Relaxed surfaces of InSe (P-6m2)

Miller indices refer to the conventional cell with roughly a = 4.0 Å, c = 18.1 Å. A slab's termination, or an adsorbate's site, needn't be the most stable one. Unless it was free, the lattice is the bulk crystal's, which may come from another functional.

A (0001) slab (4 In and 4 Se atoms), relaxed in r2SCAN+rVV10 with the first 4 atoms held:
8
Lattice="4.019 0 0 -2.0095 3.4805 0 0 0 28.0783" pbc="T T F"
In 0 2.32 11.223
Se 0 0 12.49
Se 2.009 1.16 15.588
In 0 0 16.855
Se 0 0 7.169
In 0 2.32 8.437
In 0 0 19.641
Se 2.009 1.16 20.909
